Relaxed structures from a DFT study of Fe on Ga's site at the Ga core of the 30° Shockley partial in GaAs (F-43m)

They can include metastable forms and reference structures, such as a clean host or a free molecule. Learned potentials proposed many of the starting structures, and made any amorphous part.

The defect in the dipole's cell (As288FeGa287, net moment 3 μB), relaxed in r2SCAN:
576
Lattice="21.4436 -19.6645 0.9696 20.3312 19.6645 -0.8532 0 0 16.0337" pbc="T T T"
As 12.495 9.402 -0.357
Ga 28.725 10.239 -0.285
As 17.195 6.131 -0.183
Ga 26.454 6.951 -0.19
As 19.49 9.398 -0.165
As 26.428 9.399 -0.203
Ga 14.827 10.216 -0.238
Ga 21.806 10.214 -0.155
As 14.852 12.68 -0.217
As 21.911 2.853 -0.062
Ga 17.252 3.677 -0.115
Ga 24.212 3.675 -0.08
As 24.152 6.126 -0.143
Ga 19.513 6.943 -0.147
As 21.811 12.668 -0.125
Ga 17.185 13.491 -0.142
Ga 24.123 13.491 -0.149
As 17.246 15.949 -0.066
As 24.157 15.943 -0.078
Ga 19.58 16.781 -0.031
As 12.901 -0.433 0.099
Ga 15.162 0.398 0.053
Ga 22.03 0.402 0.055
Ga 12.953 -2.887 0.276
Ga 26.845 -2.87 0.26
As 29.29 -6.948 0.412
As 31.634 -3.603 0.423
Ga 10.727 -6.25 0.472
Ga 31.617 -6.086 0.508
As 10.718 -3.844 0.477
As 8.397 -6.995 0.599
Ga 6.126 -2.871 0.729
Ga 33.99 -2.804 0.844
As 6.21 -0.407 0.896
Ga 3.956 0.425 0.957
As 41.197 -0.419 1.079
Ga 38.905 0.418 1.124
As 34.139 -0.355 1.226
As 4.228 2.877 1.202
Ga 6.591 3.672 1.274
As 6.641 6.135 1.372
Ga 34.485 3.755 1.491
As 34.528 6.195 1.529
Ga 8.986 6.919 1.555
Ga 11.328 10.245 1.621
As 11.416 2.795 1.683
As 32.184 3.007 1.683
As 13.687 6.122 1.722
Ga 29.896 7.025 1.692
As 29.889 9.457 1.703
Ga 13.728 3.661 1.795
As 27.618 6.145 1.806
Ga 16.012 6.941 1.804
As 16 9.4 1.779
As 22.961 9.392 1.846
Ga 18.324 10.214 1.835
Ga 25.269 10.21 1.811
As 25.264 12.658 1.839
As 9.511 -0.608 1.929
As 18.432 2.857 1.913
As 25.377 2.859 1.93
Ga 20.741 3.672 1.93
Ga 27.669 3.691 1.874
As 20.679 6.125 1.866
Ga 22.99 6.94 1.861
As 18.34 12.672 1.864
Ga 20.661 13.491 1.887
As 30.025 -0.412 2.008
As 20.712 15.947 1.964
Ga 23.032 16.781 1.951
As 16.273 -0.413 2.104
As 23.202 -0.422 2.072
Ga 11.696 0.365 2.078
Ga 18.571 0.407 2.069
Ga 25.489 0.407 2.056
As 18.727 -16.786 2.191
Ga 21.044 -15.957 2.165
As 21.108 -13.502 2.246
As 21.039 -3.686 2.195
Ga 16.398 -2.864 2.213
Ga 23.348 -2.873 2.204
Ga 16.5 -12.661 2.304
Ga 23.431 -12.686 2.26
As 16.503 -10.213 2.329
As 23.45 -10.229 2.29
Ga 18.813 -9.401 2.288
Ga 25.776 -9.42 2.337
As 18.789 -6.95 2.272
As 25.765 -6.962 2.313
Ga 14.152 -6.14 2.345
Ga 21.099 -6.138 2.26
As 14.104 -3.69 2.29
As 28.045 -3.686 2.302
Ga 30.361 -2.829 2.344
Ga 28.089 -6.144 2.387
Ga 32.157 0.66 2.359
As 30.45 -10.266 2.487
Ga 11.876 -9.42 2.463
As 11.86 -6.983 2.488
As 32.792 -6.942 2.543
Ga 9.546 -2.958 2.458
Ga 7.235 -6.189 2.621
Ga 35.133 -6.152 2.746
As 7.25 -3.753 2.685
As 35.189 -3.692 2.82
Ga 37.546 -2.888 2.918
Ga 7.524 0.396 2.888
As 2.836 -0.419 2.959
Ga 0.553 0.421 3.008
As 37.782 -0.434 3.118
Ga 35.504 0.376 3.185
As 7.782 2.834 3.285
As 35.619 2.86 3.439
Ga 10.157 3.58 3.604
As 10.163 6.068 3.595
Ga 33.38 7.003 3.552
Ga 31.081 3.859 3.699
As 31.052 6.271 3.686
Ga 12.49 6.923 3.699
As 12.495 9.4 3.651
Ga 28.733 10.238 3.729
As 14.926 2.847 3.843
As 17.189 6.124 3.826
Ga 26.459 6.956 3.814
As 19.488 9.395 3.843
As 26.431 9.405 3.806
Ga 14.826 10.213 3.77
As 14.849 12.677 3.791
As 21.918 2.855 3.946
As 28.843 2.868 3.862
Ga 17.247 3.669 3.896
Ga 24.217 3.676 3.927
As 24.157 6.129 3.866
Ga 19.508 6.94 3.862
Ga 21.805 10.213 3.853
As 21.813 12.669 3.883
Ga 17.181 13.486 3.871
Ga 24.128 13.491 3.859
As 24.171 15.948 3.932
Ga 28.914 0.39 4.031
As 17.238 15.943 3.952
Ga 19.568 16.776 3.982
As 19.765 -0.416 4.072
As 26.633 -0.421 4.087
Ga 15.064 0.4 4.088
Ga 22.056 0.405 4.067
As 22.187 -16.782 4.161
Ga 17.582 -15.956 4.213
Ga 24.52 -15.956 4.178
As 17.576 -3.687 4.213
As 24.53 -3.693 4.23
Ga 19.876 -2.867 4.189
As 12.751 -0.436 4.179
As 17.644 -13.499 4.288
As 24.588 -13.499 4.266
Ga 19.956 -12.679 4.257
Ga 26.922 -12.691 4.333
As 19.969 -10.224 4.288
Ga 15.351 -9.402 4.344
Ga 22.286 -9.41 4.29
As 15.328 -6.956 4.332
As 22.267 -6.956 4.272
Ga 17.632 -6.137 4.277
Ga 24.587 -6.147 4.301
Ga 12.938 -2.881 4.296
Ga 26.844 -2.868 4.269
As 13.051 -10.231 4.431
As 26.952 -10.227 4.355
As 29.298 -6.939 4.415
As 31.657 -3.587 4.412
Ga 29.286 -9.415 4.463
Ga 10.682 -6.147 4.496
Ga 31.627 -6.075 4.507
As 10.646 -3.687 4.511
As 8.387 -6.986 4.611
Ga 6.16 -2.902 4.731
Ga 34.041 -2.852 4.829
As 6.34 -0.437 4.879
Ga 32.258 0.657 4.853
Ga 4.043 0.418 4.959
As 41.166 -0.423 5.107
As 34.386 -0.431 5.216
Ga 38.889 0.421 5.16
As 4.24 2.876 5.205
Ga 6.593 3.682 5.272
As 6.643 6.142 5.376
Ga 34.519 3.768 5.46
As 34.542 6.203 5.53
As 32.24 2.981 5.64
Ga 8.987 6.923 5.559
Ga 11.327 10.246 5.627
As 11.381 2.78 5.706
As 13.676 6.108 5.734
Ga 29.901 7.015 5.714
As 29.892 9.447 5.72
Ga 13.718 3.641 5.811
Ga 27.672 3.691 5.845
As 27.619 6.144 5.813
Ga 16.006 6.931 5.813
As 15.996 9.391 5.787
Ga 18.322 10.207 5.844
Ga 25.267 10.205 5.82
As 18.439 2.858 5.919
As 25.382 2.859 5.939
Ga 20.746 3.674 5.936
As 20.68 6.126 5.874
Ga 22.99 6.941 5.867
As 22.959 9.392 5.854
As 18.339 12.665 5.873
As 25.257 12.652 5.852
Ga 20.66 13.487 5.894
As 30.265 -0.345 5.996
As 20.71 15.943 5.97
Ga 23.027 16.781 5.953
As 16.315 -0.422 6.062
As 23.214 -0.419 6.096
Ga 18.6 0.409 6.051
Ga 25.505 0.407 6.08
As 18.724 -16.782 6.199
Ga 21.042 -15.951 6.175
As 21.046 -3.684 6.208
Ga 16.415 -2.873 6.21
Ga 23.357 -2.87 6.216
Ga 11.62 0.371 6.238
As 21.107 -13.496 6.254
Ga 16.514 -12.656 6.306
Ga 23.429 -12.676 6.269
As 16.51 -10.21 6.339
As 23.454 -10.219 6.298
Ga 18.819 -9.399 6.298
Ga 25.781 -9.409 6.347
As 18.794 -6.948 6.284
As 25.778 -6.948 6.32
Ga 14.166 -6.158 6.342
Ga 21.104 -6.136 6.271
As 14.125 -3.71 6.278
As 28.077 -3.662 6.301
Ga 30.398 -2.786 6.329
Ga 11.882 -9.443 6.441
As 11.874 -7.01 6.441
Ga 28.106 -6.126 6.39
As 30.45 -10.263 6.494
As 32.791 -6.939 6.549
Ga 7.23 -6.207 6.64
Ga 9.528 -3.009 6.617
As 7.226 -3.771 6.722
Ga 35.134 -6.165 6.761
As 35.189 -3.704 6.841
Ga 37.539 -2.886 6.937
As 2.84 -0.417 6.932
Ga 0.562 0.424 6.994
Ga 7.336 0.425 6.969
As 9.512 -0.617 7.243
As 37.752 -0.425 7.163
Ga 35.489 0.458 7.214
As 7.754 2.848 7.296
As 35.623 2.908 7.445
Ga 10.149 3.593 7.628
As 10.153 6.076 7.605
Ga 33.385 7.004 7.554
Ga 31.084 3.758 7.658
As 31.078 6.199 7.685
Ga 12.487 6.925 7.708
As 12.493 9.401 7.659
Ga 28.726 10.227 7.737
As 14.949 2.849 7.849
As 17.194 6.132 7.834
Ga 26.455 6.946 7.821
As 26.427 9.394 7.814
Ga 14.827 10.207 7.78
As 14.853 12.669 7.802
As 28.826 2.892 7.866
Ga 17.259 3.68 7.9
Ga 24.216 3.676 7.932
As 24.152 6.127 7.874
Ga 19.513 6.944 7.869
As 19.487 9.397 7.853
Ga 21.803 10.212 7.862
As 21.805 12.665 7.894
Ga 17.184 13.484 7.879
Ga 24.116 13.482 7.869
As 24.137 15.935 7.942
Ga 29.029 0.451 7.97
As 21.916 2.854 7.954
As 17.246 15.943 7.961
Ga 19.578 16.777 7.992
As 12.966 -0.459 8.13
As 19.747 -0.414 8.086
As 26.733 -0.41 8.078
Ga 15.212 0.409 8.063
Ga 22.044 0.403 8.078
As 22.189 -16.78 8.167
Ga 24.522 -15.953 8.183
Ga 17.602 -15.945 8.226
As 17.572 -3.685 8.225
As 24.552 -3.68 8.238
Ga 19.874 -2.865 8.198
As 17.648 -13.49 8.299
As 24.588 -13.497 8.271
Ga 19.961 -12.673 8.269
Ga 26.923 -12.695 8.342
As 19.975 -10.219 8.298
Ga 22.292 -9.404 8.3
As 15.323 -6.958 8.345
As 22.278 -6.948 8.282
Ga 17.628 -6.136 8.287
Ga 24.598 -6.137 8.309
Ga 12.989 -2.919 8.294
Ga 26.874 -2.863 8.272
As 13.038 -10.22 8.441
As 26.951 -10.229 8.364
Ga 15.347 -9.406 8.353
As 29.294 -6.94 8.424
As 31.637 -3.599 8.419
Ga 29.284 -9.417 8.472
Ga 10.734 -6.302 8.484
Ga 31.623 -6.089 8.518
As 10.758 -3.895 8.489
As 8.396 -7.006 8.618
Ga 6.104 -2.899 8.744
Ga 34.001 -2.884 8.834
As 6.138 -0.427 8.904
Ga 3.899 0.441 8.989
As 41.204 -0.423 9.115
As 34.288 -0.422 9.179
Ga 38.928 0.423 9.164
As 4.22 2.885 9.221
Ga 6.587 3.678 9.295
As 6.637 6.139 9.391
Ga 34.549 3.778 9.49
As 34.539 6.21 9.542
Ga 8.983 6.924 9.574
Ga 11.326 10.243 9.638
Ga 32.232 0.663 9.727
As 11.428 2.806 9.694
As 32.23 3.049 9.702
As 13.689 6.127 9.738
Ga 29.91 6.999 9.702
As 29.896 9.436 9.719
As 9.582 -0.624 9.787
Ga 13.744 3.669 9.813
As 27.622 6.144 9.82
Ga 16.015 6.944 9.823
As 15.999 9.401 9.8
Ga 25.271 10.21 9.827
As 18.438 2.859 9.929
As 25.382 2.858 9.942
Ga 20.745 3.675 9.944
Ga 27.667 3.694 9.877
As 20.68 6.127 9.883
Ga 22.99 6.943 9.877
As 22.962 9.394 9.863
Ga 18.324 10.214 9.855
As 18.338 12.67 9.887
As 25.266 12.658 9.855
Ga 20.659 13.489 9.908
As 20.706 15.944 9.988
Ga 23.024 16.777 9.974
As 16.302 -0.417 10.112
As 23.239 -0.416 10.086
As 30.129 -0.407 10.086
Ga 11.773 0.388 10.066
Ga 18.59 0.41 10.081
Ga 25.541 0.407 10.064
As 18.733 -16.78 10.213
Ga 21.049 -15.95 10.187
As 21.051 -3.681 10.213
Ga 16.416 -2.869 10.227
Ga 23.362 -2.867 10.22
As 21.11 -13.495 10.265
Ga 16.516 -12.654 10.319
Ga 23.432 -12.679 10.28
As 16.509 -10.209 10.347
As 23.454 -10.222 10.308
Ga 18.82 -9.397 10.305
As 25.775 -6.95 10.331
As 18.796 -6.947 10.29
Ga 21.107 -6.133 10.277
As 14.127 -3.708 10.309
As 28.072 -3.671 10.32
Ga 25.78 -9.411 10.356
Ga 14.164 -6.158 10.359
Ga 28.102 -6.136 10.405
Ga 9.564 -3.011 10.424
Ga 30.413 -2.861 10.382
As 30.447 -10.263 10.504
Ga 11.883 -9.442 10.475
As 11.873 -7.008 10.501
As 32.787 -6.942 10.562
Ga 7.239 -6.193 10.638
As 7.254 -3.752 10.694
Ga 35.131 -6.168 10.765
As 35.183 -3.706 10.84
Ga 7.496 0.403 10.793
Ga 37.535 -2.889 10.938
As 2.812 -0.423 10.99
Ga 0.536 0.423 11.045
As 37.752 -0.427 11.136
Ga 35.492 0.447 11.217
As 7.803 2.823 11.286
As 35.623 2.904 11.473
Ga 10.18 3.587 11.627
As 10.165 6.073 11.607
Ga 33.385 6.999 11.574
Ga 31.054 3.814 11.747
As 31.064 6.237 11.697
Ga 12.493 6.927 11.717
As 12.494 9.403 11.669
Ga 28.737 10.236 11.74
As 17.193 6.129 11.844
Ga 26.46 6.957 11.83
As 26.433 9.406 11.821
Ga 14.825 10.218 11.792
As 14.844 12.684 11.817
As 14.935 2.854 11.859
As 28.816 2.884 11.887
Ga 17.254 3.674 11.912
Ga 24.216 3.678 11.94
As 24.157 6.13 11.88
Ga 19.511 6.942 11.879
As 19.491 9.398 11.861
Ga 21.807 10.215 11.87
As 21.817 12.67 11.9
Ga 17.177 13.492 11.891
Ga 24.132 13.493 11.876
As 24.18 15.949 11.944
As 21.917 2.856 11.959
As 17.228 15.95 11.976
Ga 19.561 16.778 12.004
As 19.767 -0.415 12.087
As 26.687 -0.415 12.1
Ga 15.091 0.407 12.081
Ga 22.06 0.405 12.071
Ga 28.975 0.437 12.103
As 22.184 -16.781 12.184
Ga 24.518 -15.954 12.203
Ga 17.601 -15.945 12.239
As 17.578 -3.686 12.234
As 24.541 -3.685 12.247
Ga 19.879 -2.866 12.205
As 12.792 -0.438 12.151
As 17.647 -13.49 12.311
As 24.585 -13.499 12.286
Ga 19.96 -12.674 12.278
As 19.971 -10.219 12.308
Ga 22.288 -9.405 12.309
As 22.271 -6.95 12.291
Ga 17.632 -6.136 12.295
Ga 24.592 -6.141 12.319
Ga 12.948 -2.888 12.298
Ga 26.86 -2.867 12.29
Ga 26.92 -12.693 12.356
As 26.95 -10.23 12.374
Ga 15.351 -9.404 12.364
As 15.328 -6.958 12.355
As 29.292 -6.945 12.437
As 13.049 -10.233 12.453
Ga 29.284 -9.42 12.483
Ga 10.688 -6.152 12.49
Ga 31.621 -6.092 12.535
As 10.655 -3.692 12.493
As 31.649 -3.607 12.461
As 8.391 -6.986 12.625
Ga 6.169 -2.893 12.746
Ga 34.027 -2.859 12.842
As 6.381 -0.432 12.846
Ga 4.072 0.413 12.95
As 34.271 -0.415 13.133
As 41.135 -0.421 13.136
Ga 38.846 0.419 13.198
As 4.25 2.871 13.219
Ga 6.607 3.663 13.291
As 6.649 6.129 13.388
Ga 34.513 3.795 13.511
Fe 32.212 0.664 13.604
As 34.541 6.225 13.561
Ga 8.991 6.919 13.579
Ga 11.327 10.244 13.648
As 11.402 2.8 13.711
As 32.22 3.034 13.703
Ga 29.905 7.009 13.728
As 29.893 9.445 13.73
Ga 13.728 3.655 13.828
As 13.684 6.119 13.75
As 27.616 6.151 13.829
Ga 16.011 6.94 13.831
As 16 9.399 13.805
Ga 25.27 10.209 13.836
As 18.438 2.858 13.936
Ga 27.653 3.702 13.891
As 20.682 6.126 13.89
Ga 22.991 6.941 13.884
As 22.962 9.392 13.871
Ga 18.325 10.213 13.86
As 18.343 12.67 13.888
As 25.264 12.656 13.868
Ga 20.664 13.491 13.911
As 25.369 2.858 13.952
Ga 20.745 3.673 13.952
As 20.719 15.947 13.984
Ga 23.04 16.784 13.968
As 16.297 -0.416 14.083
As 23.201 -0.421 14.098
As 30.144 -0.401 14.119
Ga 11.6 0.374 14.146
Ga 18.587 0.408 14.066
Ga 25.491 0.405 14.077
As 18.718 -16.785 14.229
Ga 21.038 -15.955 14.2
As 21.042 -3.683 14.225
Ga 16.403 -2.867 14.224
Ga 23.351 -2.871 14.23
As 21.103 -13.5 14.275
Ga 23.426 -12.681 14.29
Ga 16.515 -12.647 14.332
As 23.449 -10.225 14.317
Ga 18.818 -9.395 14.317
As 25.766 -6.96 14.34
As 18.79 -6.945 14.304
Ga 21.101 -6.135 14.288
As 14.111 -3.698 14.301
As 28.052 -3.689 14.33
As 16.508 -10.203 14.361
Ga 25.775 -9.418 14.366
Ga 14.158 -6.147 14.358
Ga 28.092 -6.147 14.415
Ga 30.371 -2.838 14.389
As 30.45 -10.267 14.512
Ga 11.877 -9.427 14.461
As 11.863 -6.99 14.46
As 32.786 -6.943 14.575
Ga 9.535 -2.963 14.582
Ga 7.235 -6.191 14.655
As 7.24 -3.757 14.733
Ga 35.122 -6.145 14.784
As 35.163 -3.679 14.875
As 2.868 -0.415 14.935
Ga 37.516 -2.873 14.956
Ga 0.578 0.42 15.002
Ga 7.411 0.406 14.95
As 9.581 -0.6 15.06
As 37.652 -0.409 15.179
Ga 35.339 0.445 15.248
As 7.769 2.838 15.313
As 35.593 2.899 15.481
Ga 10.156 3.583 15.642
As 10.16 6.07 15.621
Ga 33.369 7.014 15.588
Ga 31.06 3.783 15.728
As 31.058 6.221 15.716
Ga 12.489 6.926 15.726
As 14.942 2.847 15.868
As 28.805 2.885 15.888
Ga 28.906 0.433 16.031
As 19.73 -0.414 16.102
As 26.637 -0.421 16.099
As 22.195 -16.784 16.183
Ga 17.576 -15.954 16.25
Ga 24.53 -15.961 16.2
As 17.559 -3.68 16.243
Ga 19.863 -2.865 16.214
As 17.639 -13.497 16.32
As 24.591 -13.504 16.286
Ga 19.953 -12.68 16.288
As 19.969 -10.225 16.316
Ga 22.285 -9.411 16.318
As 22.268 -6.956 16.299
Ga 17.619 -6.131 16.305
Ga 24.586 -6.147 16.327
As 24.53 -3.692 16.255
Ga 26.928 -12.704 16.356
As 26.951 -10.238 16.379
Ga 15.339 -9.397 16.374
As 15.312 -6.948 16.364
As 13.03 -10.207 16.463
Ga 29.284 -9.423 16.49
